Relaxed structures: NaCaAt3

In NaCaAt3 at 3 GPa, every Ca atom was replaced by Mg or Sr. Each began in the structure of NaCaAt3, and the atoms and the lattice relaxed at 3 GPa within its symmetry.

NaCaAt3 (P63/mmc), at 3 GPa, relaxed in GAM (VASP):
{"group": "P6_3/mmc", "cell": {"a": 8.252, "c": 7.222}, "sites": [["At", "6h", 0.1792, 0.3584, 0.25], ["Ca", "2a", 0, 0, 0], ["Na", "2d", "1/3", "2/3", 0.75]]}

NaCaAt3 (P63/mmc), at 3 GPa, relaxed in r2SCAN+D3(BJ)-ATM (our DFT code):
{"group": "P6_3/mmc", "cell": {"a": 8.128, "c": 6.974}, "sites": [["At", "6h", 0.1805, 0.3609, 0.25], ["Ca", "2a", 0, 0, 0], ["Na", "2d", "1/3", "2/3", 0.75]]}

NaCaAt3 (P63/mmc), at 3 GPa, relaxed in rev-vdW-DF2 (CP2K):
{"group": "P6_3/mmc", "cell": {"a": 8.131, "c": 6.955}, "sites": [["At", "6h", 0.1807, 0.3613, 0.25], ["Ca", "2a", 0, 0, 0], ["Na", "2d", "1/3", "2/3", 0.75]]}

NaMgAt3 (P63/mmc), at 3 GPa, relaxed in r2SCAN (our DFT code):
{"group": "P6_3/mmc", "cell": {"a": 7.963, "c": 6.666}, "sites": [["At", "6h", 0.1748, 0.3496, 0.25], ["Mg", "2a", 0, 0, 0], ["Na", "2d", "1/3", "2/3", 0.75]]}

NaMgAt3 (P63/mmc), at 3 GPa, relaxed in PBEsol (our DFT code):
{"group": "P6_3/mmc", "cell": {"a": 7.877, "c": 6.51}, "sites": [["At", "6h", 0.177, 0.354, 0.25], ["Mg", "2a", 0, 0, 0], ["Na", "2d", "1/3", "2/3", 0.75]]}

NaMgAt3 (P63/mmc), at 3 GPa, relaxed in GAM (VASP):
{"group": "P6_3/mmc", "cell": {"a": 8.096, "c": 6.726}, "sites": [["At", "6h", 0.1748, 0.3496, 0.25], ["Mg", "2a", 0, 0, 0], ["Na", "2d", "1/3", "2/3", 0.75]]}

NaMgAt3 (P63/mmc), at 3 GPa, relaxed in rev-vdW-DF2 (CP2K):
{"group": "P6_3/mmc", "cell": {"a": 7.951, "c": 6.602}, "sites": [["At", "6h", 0.1761, 0.3522, 0.25], ["Mg", "2a", 0, 0, 0], ["Na", "2d", "1/3", "2/3", 0.75]]}

NaSrAt3 (P63/mmc), at 3 GPa, relaxed in r2SCAN (our DFT code):
{"group": "P6_3/mmc", "cell": {"a": 8.325, "c": 7.348}, "sites": [["At", "6h", 0.1833, 0.3666, 0.25], ["Na", "2d", "1/3", "2/3", 0.75], ["Sr", "2a", 0, 0, 0]]}

NaSrAt3 (P63/mmc), at 3 GPa, relaxed in PBEsol (our DFT code):
{"group": "P6_3/mmc", "cell": {"a": 8.202, "c": 7.176}, "sites": [["At", "6h", 0.1849, 0.3699, 0.25], ["Na", "2d", "1/3", "2/3", 0.75], ["Sr", "2a", 0, 0, 0]]}

NaSrAt3 (P63/mmc), at 3 GPa, relaxed in GAM (VASP):
{"group": "P6_3/mmc", "cell": {"a": 8.401, "c": 7.546}, "sites": [["At", "6h", 0.1827, 0.3654, 0.25], ["Na", "2d", "1/3", "2/3", 0.75], ["Sr", "2a", 0, 0, 0]]}

NaSrAt3 (P63/mmc), at 3 GPa, relaxed in r2SCAN+D3(BJ)-ATM (our DFT code):
{"group": "P6_3/mmc", "cell": {"a": 8.297, "c": 7.266}, "sites": [["At", "6h", 0.1839, 0.3679, 0.25], ["Na", "2d", "1/3", "2/3", 0.75], ["Sr", "2a", 0, 0, 0]]}

NaSrAt3 (P63/mmc), at 3 GPa, relaxed in rev-vdW-DF2 (CP2K):
{"group": "P6_3/mmc", "cell": {"a": 8.291, "c": 7.265}, "sites": [["At", "6h", 0.1842, 0.3684, 0.25], ["Na", "2d", "1/3", "2/3", 0.75], ["Sr", "2a", 0, 0, 0]]}
